Relaxed point defects in GaAlAsP (R3m)

Each is one defect in a periodic cell, named by the atoms that it adds and removes. Nearby atoms may have rearranged, and its site needn't be the most stable one. Unless it was free, the lattice is the bulk crystal's, which may come from another functional.

Cr in place of one Al atom (Al11As12CrGa12P12, charge +1, atomic moments summing to 2 μB), relaxed in r2SCAN:
48
Lattice="-7.875 2.2733 -6.4316 -1.9688 -7.9566 -6.4316 -9.8438 1.1367 6.4316" pbc="T T T"
Ga -9.837 -5.682 -12.832
Al -9.848 -3.4 -9.728
As -7.89 -4.56 -8.89
As -11.828 -4.544 -8.888
Ga -15.776 -4.532 -6.406
Ga -11.838 -4.526 -6.433
Ga -7.849 -4.534 -6.436
Ga -3.939 -4.543 -6.432
Ga -13.776 -1.135 -6.414
Ga -9.837 -1.135 -6.427
Ga -5.9 -1.145 -6.431
P -13.793 -5.683 -5.7
P -9.842 -5.683 -5.696
P -5.9 -5.683 -5.674
P -15.745 -2.273 -5.654
P -11.805 -2.266 -5.669
P -7.869 -2.273 -5.675
P -9.834 1.14 -5.679
Cr -9.882 -5.713 -3.378
Al -13.79 -5.656 -3.329
Al -5.916 -5.653 -3.31
Al -15.753 -2.279 -3.282
Al -11.808 -2.276 -3.304
Al -7.85 -2.303 -3.311
Al -3.92 -2.268 -3.307
Al -13.778 1.135 -3.305
Al -9.834 1.139 -3.302
Al -5.895 1.121 -3.297
As -7.933 -6.774 -2.465
As -9.828 -3.492 -2.468
As -13.775 -3.403 -2.454
As -15.738 -0.005 -2.452
As -11.801 0.003 -2.457
As -7.877 -0.021 -2.458
As -5.885 -3.401 -2.437
As -1.958 -3.397 -2.448
As -3.917 -0.003 -2.449
Ga -9.842 -3.445 0.023
Ga -11.816 -0.005 -0.011
Ga -7.867 -0.033 -0.004
Ga -3.93 0.002 0.004
P -9.845 -1.152 0.729
P -11.819 -4.549 0.76
P -13.777 -1.138 0.76
P -5.894 -1.135 0.762
P -15.754 2.265 0.759
Al -9.821 -1.167 3.101
As -9.827 1.14 3.963

Cr in place of one Al atom (Al11As12CrGa12P12, charge -1, atomic moments summing to 3.2 μB), relaxed in r2SCAN:
48
Lattice="-7.875 2.2733 -6.4316 -1.9688 -7.9566 -6.4316 -9.8438 1.1367 6.4316" pbc="T T T"
Al -9.855 -3.394 -9.734
As -11.838 -4.53 -8.914
As -7.87 -4.546 -8.943
Ga -7.881 -4.552 -6.499
Ga -11.789 -4.545 -6.457
Ga -15.731 -4.567 -6.441
Ga -3.94 -4.548 -6.432
Ga -9.846 -1.138 -6.419
Ga -5.904 -1.141 -6.432
Ga -7.882 2.266 -6.382
P -9.821 -5.675 -5.779
P -5.921 -5.677 -5.69
P -15.746 -2.275 -5.689
P -11.812 -2.273 -5.667
P -7.873 -2.292 -5.69
P -13.75 -5.678 -5.649
P -9.851 1.13 -5.643
Cr -9.868 -5.706 -3.405
Al -13.737 -5.685 -3.275
Al -5.96 -5.705 -3.316
Al -15.744 -2.273 -3.332
Al -11.795 -2.261 -3.287
Al -7.921 -2.313 -3.317
Al -3.941 -2.279 -3.292
Al -13.757 1.139 -3.287
Al -9.845 1.133 -3.28
Al -5.895 1.115 -3.302
As -13.783 -3.397 -2.457
As -5.918 -3.419 -2.47
As -15.737 -0.012 -2.458
As -7.87 -0.035 -2.484
As -7.906 -6.853 -2.443
As -9.884 -3.431 -2.445
As -1.959 -3.397 -2.444
As -11.805 0 -2.431
As -3.918 -0.003 -2.445
Ga -9.849 -3.39 -0.011
Ga -5.905 -3.414 -0.01
Ga -11.799 0.005 0.021
Ga -7.858 0.012 -0.027
Ga -3.938 -0.005 0.012
P -11.814 -4.534 0.773
P -13.776 -1.137 0.773
P -9.821 -1.118 0.78
P -5.903 -1.142 0.764
P -15.738 2.263 0.774
Al -9.821 -1.104 3.155
As -9.819 1.145 4.058

Cr in place of one Al atom (Al11As12CrGa12P12, charge -3, atomic moments summing to 3.3 μB), relaxed in r2SCAN:
48
Lattice="-7.875 2.2733 -6.4316 -1.9688 -7.9566 -6.4316 -9.8438 1.1367 6.4316" pbc="T T T"
Al -9.843 -3.411 -9.755
As -11.808 -4.535 -8.925
As -7.837 -4.516 -8.948
Ga -15.714 -4.577 -6.45
Ga -7.917 -4.579 -6.488
Ga -11.786 -4.591 -6.443
Ga -3.943 -4.565 -6.401
Ga -9.873 -1.181 -6.421
Ga -13.777 -1.14 -6.404
Ga -5.913 -1.141 -6.42
Ga -7.902 2.232 -6.436
P -9.833 -5.688 -5.762
P -5.932 -5.681 -5.683
P -15.74 -2.277 -5.684
P -11.826 -2.305 -5.652
P -7.881 -2.293 -5.687
P -9.895 1.104 -5.657
P -13.76 -5.7 -5.635
Cr -9.83 -5.664 -3.411
Al -13.738 -5.723 -3.264
Al -5.928 -5.699 -3.304
Al -11.765 -2.294 -3.27
Al -7.899 -2.274 -3.309
Al -3.939 -2.278 -3.295
Al -15.703 -2.249 -3.327
Al -9.869 1.126 -3.299
Al -13.763 1.193 -3.271
Al -5.894 1.151 -3.325
As -5.908 -3.405 -2.451
As -1.97 -3.418 -2.457
As -15.741 0.02 -2.456
As -7.855 0.014 -2.51
As -7.861 -6.803 -2.428
As -13.766 -3.415 -2.443
As -9.817 -3.385 -2.433
As -11.825 -0.006 -2.444
As -3.947 0.003 -2.449
Ga -9.843 -3.401 -0.022
Ga -11.811 -0.014 0.019
Ga -7.884 0.019 -0.032
Ga -3.977 -0.013 0.018
P -11.806 -4.551 0.755
P -13.782 -1.137 0.772
P -9.841 -1.128 0.789
P -5.924 -1.129 0.774
P -15.728 2.282 0.75
Al -9.859 -1.088 3.161
As -9.815 1.147 4.011

Cr in place of one Al atom (Al11As12CrGa12P12, charge -2, atomic moments summing to 3.6 μB), relaxed in r2SCAN:
48
Lattice="-7.875 2.2733 -6.4316 -1.9688 -7.9566 -6.4316 -9.8438 1.1367 6.4316" pbc="T T T"
Al -9.84 -3.422 -9.749
As -11.814 -4.544 -8.926
As -7.84 -4.53 -8.939
Ga -15.709 -4.564 -6.45
Ga -11.779 -4.569 -6.457
Ga -7.908 -4.57 -6.479
Ga -3.937 -4.556 -6.433
Ga -9.854 -1.156 -6.424
Ga -13.772 -1.134 -6.429
Ga -5.913 -1.133 -6.431
P -9.835 -5.679 -5.751
P -5.921 -5.678 -5.682
P -15.739 -2.271 -5.682
P -11.812 -2.292 -5.655
P -7.874 -2.296 -5.682
P -9.871 1.116 -5.653
P -13.748 -5.686 -5.64
Cr -9.857 -5.701 -3.398
Al -13.749 -5.721 -3.267
Al -5.935 -5.706 -3.302
Al -15.716 -2.257 -3.327
Al -11.759 -2.298 -3.269
Al -7.908 -2.292 -3.303
Al -3.941 -2.279 -3.292
Al -9.866 1.121 -3.291
Al -5.911 1.14 -3.317
Al -13.773 1.188 -3.27
As -13.768 -3.418 -2.46
As -5.907 -3.413 -2.464
As -1.972 -3.43 -2.454
As -15.747 0.009 -2.459
As -7.87 -0.008 -2.495
As -3.953 0.001 -2.452
As -7.863 -6.81 -2.428
As -9.824 -3.416 -2.431
As -11.827 -0.012 -2.441
Ga -9.835 -3.374 -0.022
Ga -11.802 0.003 0.014
Ga -7.878 0.039 -0.027
Ga -3.956 -0.006 0.009
Ga -0.026 -0.015 0.001
P -11.803 -4.543 0.759
P -13.783 -1.138 0.771
P -9.826 -1.115 0.789
P -5.924 -1.129 0.774
P -15.742 2.28 0.759
Al -9.856 -1.097 3.162
As -9.852 1.126 4.028

Cr in place of one Al atom (Al11As12CrGa12P12, atomic moments summing to 2.6 μB), relaxed in r2SCAN:
48
Lattice="-7.875 2.2733 -6.4316 -1.9688 -7.9566 -6.4316 -9.8438 1.1367 6.4316" pbc="T T T"
Al -9.845 -3.4 -9.733
As -7.889 -4.559 -8.887
As -11.816 -4.538 -8.888
Ga -15.756 -4.558 -6.437
Ga -7.88 -4.554 -6.426
Ga -11.806 -4.544 -6.427
Ga -3.943 -4.546 -6.433
Ga -9.844 -1.135 -6.429
Ga -5.904 -1.147 -6.435
P -13.777 -5.68 -5.675
P -9.849 -5.694 -5.655
P -5.907 -5.688 -5.676
P -15.759 -2.282 -5.683
P -11.815 -2.267 -5.675
P -7.875 -2.278 -5.677
P -9.829 1.142 -5.678
Al -13.765 -5.669 -3.305
Cr -9.793 -5.659 -3.304
Al -5.924 -5.697 -3.308
Al -15.766 -2.286 -3.308
Al -7.895 -2.289 -3.308
Al -3.939 -2.279 -3.302
Al -11.835 -2.236 -3.306
Al -13.757 1.092 -3.309
Al -9.827 1.143 -3.302
Al -5.894 1.124 -3.303
As -7.877 -6.89 -2.474
As -13.789 -3.398 -2.457
As -9.902 -3.384 -2.47
As -5.916 -3.42 -2.462
As -1.96 -3.398 -2.453
As -15.741 -0.018 -2.459
As -7.867 -0.013 -2.46
As -3.919 -0.004 -2.454
As -11.79 0.01 -2.447
Ga -11.801 -6.816 -0.002
Ga -9.854 -3.411 -0.002
Ga -5.911 -3.416 -0.008
Ga -11.806 0.002 0.004
Ga -7.867 -0.004 0
Ga -3.934 -0.006 0.001
P -11.816 -4.546 0.759
P -13.777 -1.137 0.762
P -9.837 -1.137 0.757
P -5.9 -1.147 0.755
P -15.75 2.265 0.758
Al -9.821 -1.134 3.127
As -9.805 1.156 3.955

Ag in place of one Al atom (AgAl11As12Ga12P12, charge -2), relaxed in r2SCAN:
48
Lattice="-7.875 2.2733 -6.4316 -1.9688 -7.9566 -6.4316 -9.8438 1.1367 6.4316" pbc="T T T"
Al -9.837 -3.426 -9.754
As -11.804 -4.549 -8.927
As -7.835 -4.527 -8.943
Ga -11.776 -4.571 -6.464
Ga -7.905 -4.569 -6.489
Ga -15.699 -4.564 -6.449
Ga -3.938 -4.557 -6.432
Ga -9.853 -1.154 -6.426
Ga -13.771 -1.134 -6.433
Ga -5.914 -1.137 -6.431
P -9.832 -5.679 -5.78
P -5.922 -5.68 -5.68
P -15.736 -2.269 -5.681
P -11.81 -2.293 -5.659
P -7.877 -2.297 -5.681
P -13.744 -5.689 -5.632
P -9.87 1.116 -5.647
Ag -9.844 -5.689 -3.392
Al -13.761 -5.73 -3.258
Al -5.924 -5.713 -3.298
Al -15.709 -2.254 -3.326
Al -11.765 -2.294 -3.271
Al -7.907 -2.279 -3.299
Al -3.949 -2.284 -3.296
Al -9.874 1.116 -3.288
Al -5.914 1.145 -3.323
Al -13.772 1.183 -3.272
As -13.767 -3.423 -2.457
As -5.912 -3.417 -2.466
As -1.983 -3.437 -2.457
As -15.75 0.012 -2.456
As -7.869 0.002 -2.496
As -3.966 -0.005 -2.455
As -7.825 -6.836 -2.416
As -9.83 -3.367 -2.418
As -11.836 -0.017 -2.442
Ga -9.829 -3.361 -0.019
Ga -11.801 0.004 0.013
Ga -7.877 0.04 -0.033
Ga -3.953 -0.006 0.007
Ga -0.026 -0.015 -0.001
P -11.8 -4.54 0.753
P -13.782 -1.139 0.767
P -9.828 -1.107 0.799
P -5.921 -1.128 0.77
P -15.74 2.279 0.753
Al -9.869 -1.102 3.173
As -9.884 1.109 4.042

Ag in place of one Al atom (AgAl11As12Ga12P12, atomic moments summing to 1.2 μB), relaxed in r2SCAN:
48
Lattice="-7.875 2.2733 -6.4316 -1.9688 -7.9566 -6.4316 -9.8438 1.1367 6.4316" pbc="T T T"
Ga -9.836 -5.682 -12.816
Al -9.839 -3.395 -9.73
As -11.814 -4.535 -8.902
As -7.871 -4.548 -8.916
Ga -7.864 -4.543 -6.456
Ga -15.741 -4.559 -6.446
Ga -11.805 -4.537 -6.437
Ga -3.939 -4.546 -6.43
Ga -9.842 -1.138 -6.42
Ga -5.902 -1.143 -6.432
P -9.83 -5.684 -5.793
P -13.763 -5.682 -5.666
P -5.908 -5.683 -5.679
P -15.756 -2.281 -5.693
P -11.814 -2.267 -5.669
P -7.872 -2.28 -5.68
P -9.844 1.134 -5.661
Ag -9.843 -5.682 -3.367
Al -13.772 -5.662 -3.297
Al -5.934 -5.701 -3.308
Al -15.747 -2.275 -3.322
Al -7.903 -2.297 -3.308
Al -3.943 -2.281 -3.301
Al -11.821 -2.241 -3.294
Al -13.755 1.107 -3.297
Al -9.835 1.138 -3.288
Al -5.888 1.128 -3.298
As -7.851 -6.903 -2.456
As -13.786 -3.395 -2.454
As -9.901 -3.351 -2.45
As -5.922 -3.423 -2.464
As -15.737 -0.017 -2.455
As -7.863 -0.015 -2.474
As -1.968 -3.399 -2.444
As -11.798 0.006 -2.438
As -3.925 -0.012 -2.445
Ga -9.847 -3.398 -0.01
Ga -5.907 -3.417 -0.009
Ga -11.804 0.002 0.012
Ga -7.858 -0.01 -0.01
Ga -3.937 -0.002 0.01
P -11.811 -4.538 0.764
P -13.779 -1.138 0.765
P -9.83 -1.125 0.766
P -5.898 -1.149 0.761
P -15.739 2.266 0.764
Al -9.818 -1.141 3.135
As -9.902 1.102 4.036

Ag in place of one Al atom (AgAl11As12Ga12P12, charge +2), relaxed in r2SCAN:
48
Lattice="-7.875 2.2733 -6.4316 -1.9688 -7.9566 -6.4316 -9.8438 1.1367 6.4316" pbc="T T T"
Ga -9.839 -5.668 -12.76
Al -9.851 -3.359 -9.711
As -7.912 -4.559 -8.912
As -11.843 -4.515 -8.886
Ga -15.771 -4.557 -6.429
Ga -11.809 -4.508 -6.408
Ga -7.838 -4.521 -6.447
Ga -3.949 -4.527 -6.421
Ga -9.845 -1.121 -6.412
Ga -5.906 -1.143 -6.425
P -9.813 -5.663 -5.779
P -13.772 -5.673 -5.678
P -5.911 -5.684 -5.688
P -15.78 -2.285 -5.708
P -7.886 -2.269 -5.688
P -11.831 -2.243 -5.684
P -9.849 1.141 -5.651
Ag -9.852 -5.679 -3.348
Al -5.962 -5.685 -3.321
Al -13.766 -5.619 -3.303
Al -15.779 -2.282 -3.321
Al -7.914 -2.312 -3.32
Al -3.95 -2.27 -3.305
Al -11.88 -2.196 -3.316
Al -13.755 1.051 -3.321
Al -5.877 1.118 -3.282
Al -9.817 1.162 -3.272
As -7.899 -6.959 -2.485
As -9.985 -3.353 -2.48
As -5.947 -3.425 -2.464
As -7.872 -0.032 -2.459
As -13.816 -3.376 -2.445
As -1.974 -3.362 -2.432
As -15.747 -0.032 -2.449
As -11.79 0.021 -2.427
As -3.909 -0.012 -2.433
Ga -9.867 -3.408 0.007
Ga -5.925 -3.414 -0.017
Ga -11.811 0.011 0.022
Ga -7.85 -0.01 0.017
Ga -3.93 0.003 0.019
P -5.897 -1.155 0.743
P -11.834 -4.525 0.768
P -13.788 -1.129 0.762
P -9.84 -1.12 0.755
P -15.755 2.259 0.766
Al -9.79 -1.136 3.13
As -9.889 1.125 4.064

Ag in place of one Al atom (AgAl11As12Ga12P12, charge -1, atomic moments summing to 0.6 μB), relaxed in r2SCAN:
48
Lattice="-7.875 2.2733 -6.4316 -1.9688 -7.9566 -6.4316 -9.8438 1.1367 6.4316" pbc="T T T"
Ga -9.83 -5.681 -12.825
Al -9.841 -3.406 -9.749
As -11.831 -4.529 -8.94
As -7.862 -4.547 -8.939
Ga -11.793 -4.557 -6.488
Ga -7.916 -4.576 -6.486
Ga -15.707 -4.566 -6.437
Ga -3.945 -4.552 -6.43
Ga -13.773 -1.14 -6.432
Ga -9.845 -1.147 -6.427
Ga -5.911 -1.146 -6.431
P -9.869 -5.705 -5.813
P -13.746 -5.684 -5.657
P -5.933 -5.682 -5.692
P -15.742 -2.277 -5.682
P -11.808 -2.288 -5.673
P -7.881 -2.307 -5.692
P -9.848 1.128 -5.667
Ag -9.82 -5.678 -3.418
Al -13.746 -5.676 -3.295
Al -5.955 -5.706 -3.317
Al -15.733 -2.271 -3.325
Al -11.782 -2.27 -3.289
Al -7.912 -2.317 -3.317
Al -3.94 -2.283 -3.303
Al -13.756 1.149 -3.289
Al -9.838 1.132 -3.298
Al -5.894 1.124 -3.316
As -13.774 -3.4 -2.455
As -5.915 -3.423 -2.465
As -1.96 -3.405 -2.456
As -15.731 -0.01 -2.455
As -11.805 -0.003 -2.455
As -7.862 -0.039 -2.51
As -3.922 -0.007 -2.455
As -7.859 -6.874 -2.408
As -9.876 -3.382 -2.407
Ga -7.871 0.01 -0.057
Ga -9.833 -3.374 -0.005
Ga -11.796 0.005 0.003
Ga -3.942 -0.006 0.005
P -11.806 -4.531 0.759
P -13.776 -1.137 0.762
P -9.823 -1.117 0.775
P -5.912 -1.135 0.758
P -15.729 2.265 0.761
Al -9.813 -1.122 3.136
As -9.875 1.111 4.046

Ag in place of one Al atom (AgAl11As12Ga12P12, charge +1, atomic moments summing to 0.6 μB), relaxed in r2SCAN:
48
Lattice="-7.875 2.2733 -6.4316 -1.9688 -7.9566 -6.4316 -9.8438 1.1367 6.4316" pbc="T T T"
Ga -9.816 -5.668 -12.79
Al -9.841 -3.378 -9.725
As -7.891 -4.562 -8.914
As -11.835 -4.522 -8.905
Ga -7.869 -4.549 -6.454
Ga -15.743 -4.558 -6.432
Ga -11.809 -4.525 -6.443
Ga -3.945 -4.542 -6.425
Ga -13.783 -1.144 -6.432
Ga -9.837 -1.132 -6.415
Ga -5.903 -1.148 -6.429
P -9.851 -5.697 -5.801
P -13.764 -5.681 -5.676
P -5.918 -5.686 -5.686
P -15.762 -2.285 -5.69
P -11.815 -2.262 -5.676
P -7.879 -2.29 -5.688
P -9.836 1.139 -5.667
Ag -9.839 -5.677 -3.375
Al -5.951 -5.692 -3.32
Al -13.755 -5.635 -3.312
Al -15.758 -2.282 -3.315
Al -7.899 -2.323 -3.323
Al -3.934 -2.277 -3.306
Al -11.831 -2.224 -3.302
Al -13.745 1.09 -3.305
Al -5.875 1.116 -3.297
Al -9.811 1.15 -3.288
As -5.925 -3.428 -2.456
As -15.733 -0.025 -2.451
As -7.862 -0.047 -2.48
As -7.884 -6.924 -2.447
As -13.792 -3.386 -2.448
As -9.937 -3.369 -2.437
As -1.96 -3.379 -2.436
As -11.784 0.014 -2.442
As -3.905 -0.015 -2.438
Ga -9.848 -3.397 0.009
Ga -11.801 0.003 0.013
Ga -7.85 -0.017 -0.019
Ga -3.928 -0.002 0.015
P -11.818 -4.529 0.768
P -5.894 -1.151 0.753
P -13.781 -1.138 0.761
P -9.828 -1.124 0.758
P -15.738 2.258 0.766
Al -9.786 -1.135 3.122
As -9.886 1.115 4.048

V in place of one Al atom (Al11As12Ga12P12V, charge +2), relaxed in r2SCAN:
48
Lattice="-7.875 2.2733 -6.4316 -1.9688 -7.9566 -6.4316 -9.8438 1.1367 6.4316" pbc="T T T"
Ga -9.832 -5.683 -12.809
Al -9.846 -3.39 -9.725
As -7.897 -4.563 -8.887
As -11.83 -4.539 -8.889
Ga -15.78 -4.539 -6.369
Ga -11.855 -4.508 -6.438
Ga -7.838 -4.53 -6.439
Ga -3.944 -4.541 -6.43
Ga -13.777 -1.136 -6.411
Ga -9.833 -1.131 -6.432
Ga -5.901 -1.148 -6.432
P -13.793 -5.687 -5.709
P -9.852 -5.689 -5.695
P -5.901 -5.688 -5.68
P -15.748 -2.276 -5.659
P -11.802 -2.257 -5.673
P -7.873 -2.273 -5.683
P -9.828 1.142 -5.685
V -9.873 -5.701 -3.382
Al -13.801 -5.646 -3.342
Al -5.903 -5.642 -3.323
Al -15.757 -2.282 -3.278
Al -11.83 -2.26 -3.317
Al -7.835 -2.294 -3.325
Al -3.925 -2.27 -3.313
Al -13.776 1.11 -3.317
Al -9.82 1.147 -3.307
Al -5.886 1.118 -3.292
As -7.964 -6.749 -2.461
As -9.823 -3.526 -2.458
As -15.741 -0.004 -2.45
As -11.783 0.013 -2.45
As -7.874 -0.023 -2.454
As -13.776 -3.407 -2.449
As -5.891 -3.403 -2.43
As -1.957 -3.388 -2.447
As -3.907 -0.006 -2.448
Ga -7.863 -0.061 -0.003
Ga -11.827 -0.012 -0.008
Ga -3.924 0.002 -0.001
Ga -9.852 -3.449 0.066
P -9.852 -1.153 0.723
P -11.83 -4.551 0.761
P -13.784 -1.141 0.756
P -5.885 -1.137 0.759
P -15.754 2.257 0.762
Al -9.82 -1.181 3.09
As -9.796 1.158 3.949

V in place of one Al atom (Al11As12Ga12P12V, atomic moments summing to 1.8 μB), relaxed in r2SCAN:
48
Lattice="-7.875 2.2733 -6.4316 -1.9688 -7.9566 -6.4316 -9.8438 1.1367 6.4316" pbc="T T T"
Al -9.842 -3.413 -9.735
As -11.816 -4.549 -8.897
As -7.869 -4.548 -8.9
Ga -15.752 -4.545 -6.422
Ga -11.82 -4.543 -6.443
Ga -7.867 -4.546 -6.449
Ga -13.779 -1.139 -6.428
Ga -9.842 -1.143 -6.426
Ga -7.879 2.27 -6.421
P -13.781 -5.686 -5.68
P -9.842 -5.685 -5.72
P -5.902 -5.68 -5.676
P -15.745 -2.273 -5.665
P -11.811 -2.273 -5.666
P -7.867 -2.277 -5.677
P -9.843 1.134 -5.674
Al -13.792 -5.679 -3.31
V -9.869 -5.701 -3.349
Al -5.906 -5.674 -3.308
Al -15.741 -2.272 -3.299
Al -11.8 -2.272 -3.296
Al -7.864 -2.284 -3.308
Al -3.928 -2.273 -3.302
Al -13.771 1.141 -3.296
Al -9.845 1.132 -3.303
Al -5.903 1.132 -3.304
As -7.876 -6.806 -2.45
As -13.773 -3.409 -2.458
As -5.893 -3.406 -2.452
As -15.741 0 -2.457
As -11.807 0 -2.45
As -7.875 -0.008 -2.466
As -9.829 -3.423 -2.45
As -1.966 -3.415 -2.45
As -3.937 -0.002 -2.45
Ga -13.779 -3.411 -0.003
Ga -9.841 -3.416 0.01
Ga -15.747 -0.002 -0.003
Ga -11.813 -0.004 -0.001
Ga -7.871 -0.014 -0.013
Ga -3.939 0 0.005
P -11.812 -4.549 0.761
P -13.779 -1.138 0.763
P -9.841 -1.14 0.752
P -5.901 -1.14 0.765
P -15.751 2.272 0.76
Al -9.842 -1.154 3.122
As -9.865 1.121 3.981

V in place of one Al atom (Al11As12Ga12P12V, charge -2, atomic moments summing to 2.8 μB), relaxed in r2SCAN:
48
Lattice="-7.875 2.2733 -6.4316 -1.9688 -7.9566 -6.4316 -9.8438 1.1367 6.4316" pbc="T T T"
Al -9.842 -3.408 -9.743
As -11.814 -4.538 -8.916
As -7.851 -4.536 -8.943
Ga -7.9 -4.565 -6.478
Ga -15.728 -4.586 -6.436
Ga -11.776 -4.562 -6.445
Ga -3.938 -4.557 -6.435
Ga -9.862 -1.152 -6.426
Ga -5.912 -1.136 -6.434
Ga -7.914 2.25 -6.41
P -9.82 -5.671 -5.729
P -5.92 -5.685 -5.695
P -15.753 -2.281 -5.699
P -11.82 -2.284 -5.667
P -7.878 -2.291 -5.694
P -13.742 -5.683 -5.636
P -9.885 1.109 -5.641
V -9.805 -5.668 -3.363
Al -13.732 -5.708 -3.265
Al -5.936 -5.714 -3.322
Al -15.734 -2.267 -3.342
Al -11.787 -2.275 -3.288
Al -7.913 -2.289 -3.321
Al -3.943 -2.28 -3.298
Al -9.863 1.124 -3.283
Al -5.901 1.132 -3.312
Al -13.765 1.151 -3.289
As -13.778 -3.406 -2.465
As -5.915 -3.419 -2.48
As -1.966 -3.411 -2.456
As -15.743 -0.003 -2.464
As -7.868 -0.009 -2.485
As -3.935 -0.003 -2.455
As -7.852 -6.856 -2.434
As -9.859 -3.381 -2.435
As -11.82 -0.01 -2.433
Ga -9.861 -3.38 -0.005
Ga -5.907 -3.414 -0.015
Ga -11.8 0.003 0.023
Ga -7.87 0.036 -0.014
Ga -3.957 -0.017 0.006
P -11.811 -4.549 0.763
P -13.779 -1.138 0.766
P -9.821 -1.111 0.793
P -5.921 -1.141 0.763
P -15.753 2.274 0.763
Al -9.836 -1.086 3.165
As -9.808 1.154 4.039

V in place of one Al atom (Al11As12Ga12P12V, charge -4, atomic moments summing to 2.8 μB), relaxed in r2SCAN:
48
Lattice="-7.875 2.2733 -6.4316 -1.9688 -7.9566 -6.4316 -9.8438 1.1367 6.4316" pbc="T T T"
Al -9.813 -3.392 -9.774
As -11.77 -4.519 -8.951
As -7.824 -4.514 -8.939
Ga -11.814 -4.61 -6.457
Ga -7.944 -4.591 -6.455
Ga -15.733 -4.58 -6.441
Ga -3.967 -4.581 -6.406
Ga -9.903 -1.195 -6.417
Ga -13.802 -1.149 -6.407
Ga -5.944 -1.147 -6.415
P -9.862 -5.701 -5.724
P -5.942 -5.694 -5.67
P -15.758 -2.285 -5.676
P -7.896 -2.299 -5.674
P -9.927 1.087 -5.652
P -13.774 -5.707 -5.626
P -11.853 -2.323 -5.649
V -9.78 -5.65 -3.381
Al -13.72 -5.709 -3.274
Al -5.907 -5.69 -3.308
Al -11.758 -2.287 -3.284
Al -7.877 -2.269 -3.311
Al -3.921 -2.269 -3.295
Al -15.697 -2.246 -3.327
Al -9.85 1.135 -3.308
Al -13.751 1.188 -3.284
Al -5.867 1.159 -3.34
As -13.749 -3.404 -2.451
As -5.885 -3.398 -2.454
As -1.942 -3.403 -2.457
As -15.722 0.025 -2.457
As -7.826 0.027 -2.527
As -7.817 -6.817 -2.42
As -9.805 -3.361 -2.429
As -11.797 0.003 -2.45
As -3.922 0.012 -2.448
Ga -9.859 -3.396 -0.019
Ga -0.064 -0.053 -0.019
Ga -11.837 -0.023 0.024
Ga -7.922 0.016 -0.036
Ga -4.01 -0.027 0.023
P -11.809 -4.557 0.745
P -15.744 2.28 0.746
P -13.806 -1.152 0.783
P -9.854 -1.13 0.802
P -5.959 -1.144 0.78
Al -9.83 -1.071 3.154
As -9.78 1.174 3.985

V in place of one Al atom (Al11As12Ga12P12V, charge -3, atomic moments summing to 3.1 μB), relaxed in r2SCAN:
48
Lattice="-7.875 2.2733 -6.4316 -1.9688 -7.9566 -6.4316 -9.8438 1.1367 6.4316" pbc="T T T"
Al -9.832 -3.408 -9.757
As -11.804 -4.53 -8.938
As -7.841 -4.531 -8.938
Ga -11.791 -4.582 -6.455
Ga -7.912 -4.574 -6.46
Ga -15.71 -4.574 -6.44
Ga -3.945 -4.563 -6.429
Ga -9.877 -1.165 -6.42
Ga -13.783 -1.141 -6.433
Ga -5.926 -1.136 -6.428
Ga -7.923 2.245 -6.415
P -9.841 -5.686 -5.756
P -5.923 -5.687 -5.683
P -15.748 -2.278 -5.682
P -11.829 -2.304 -5.657
P -7.884 -2.295 -5.682
P -13.745 -5.689 -5.633
P -9.895 1.103 -5.647
V -9.839 -5.687 -3.406
Al -13.727 -5.706 -3.268
Al -5.936 -5.701 -3.31
Al -15.721 -2.26 -3.329
Al -11.759 -2.299 -3.278
Al -7.903 -2.297 -3.31
Al -3.935 -2.275 -3.292
Al -9.855 1.128 -3.291
Al -5.896 1.14 -3.325
Al -13.773 1.188 -3.28
As -13.765 -3.407 -2.462
As -5.898 -3.409 -2.471
As -1.958 -3.415 -2.455
As -15.736 0.008 -2.461
As -7.855 -0.007 -2.51
As -3.936 0.006 -2.453
As -7.855 -6.812 -2.423
As -9.823 -3.406 -2.423
As -11.814 -0.005 -2.447
Ga -9.842 -3.371 -0.008
Ga -11.807 -0.001 0.017
Ga -7.894 0.03 -0.026
Ga -3.975 -0.023 0.012
P -11.801 -4.546 0.756
P -13.787 -1.139 0.774
P -9.828 -1.111 0.797
P -5.942 -1.139 0.772
P -15.744 2.282 0.756
Al -9.831 -1.081 3.161
As -9.825 1.145 4.032

V in place of one Al atom (Al11As12Ga12P12V, charge -1, atomic moments summing to 2.4 μB), relaxed in r2SCAN:
48
Lattice="-7.875 2.2733 -6.4316 -1.9688 -7.9566 -6.4316 -9.8438 1.1367 6.4316" pbc="T T T"
Al -9.844 -3.416 -9.742
As -11.811 -4.551 -8.911
As -7.866 -4.546 -8.906
Ga -15.731 -4.566 -6.427
Ga -11.789 -4.56 -6.449
Ga -7.91 -4.572 -6.45
Ga -3.938 -4.551 -6.436
Ga -9.85 -1.148 -6.428
P -13.76 -5.684 -5.657
P -9.857 -5.692 -5.668
P -5.913 -5.68 -5.685
P -15.75 -2.278 -5.679
P -11.819 -2.281 -5.674
P -7.87 -2.287 -5.687
P -9.847 1.13 -5.674
Al -13.766 -5.701 -3.286
Al -5.908 -5.7 -3.314
V -9.781 -5.649 -3.281
Al -15.743 -2.274 -3.313
Al -11.813 -2.262 -3.302
Al -7.888 -2.27 -3.316
Al -3.939 -2.278 -3.299
Al -13.768 1.125 -3.299
Al -9.853 1.127 -3.306
Al -5.907 1.133 -3.31
As -13.78 -3.414 -2.461
As -5.912 -3.415 -2.47
As -1.972 -3.422 -2.453
As -15.75 -0.004 -2.463
As -7.874 -0.001 -2.478
As -3.945 -0.003 -2.453
As -7.819 -6.88 -2.436
As -9.864 -3.334 -2.436
As -11.811 -0.004 -2.448
Ga -9.847 -3.391 0.004
Ga -5.908 -3.413 -0.009
Ga -15.75 -0.001 -0.006
Ga -11.804 0.002 0.007
Ga -7.873 0.025 -0.014
Ga -3.946 -0.006 0.004
P -11.81 -4.55 0.759
P -13.78 -1.138 0.763
P -9.831 -1.124 0.773
P -5.915 -1.14 0.759
P -15.751 2.275 0.758
Al -9.85 -1.123 3.144
As -9.836 1.135 3.972
Ga -9.854 1.128 6.411
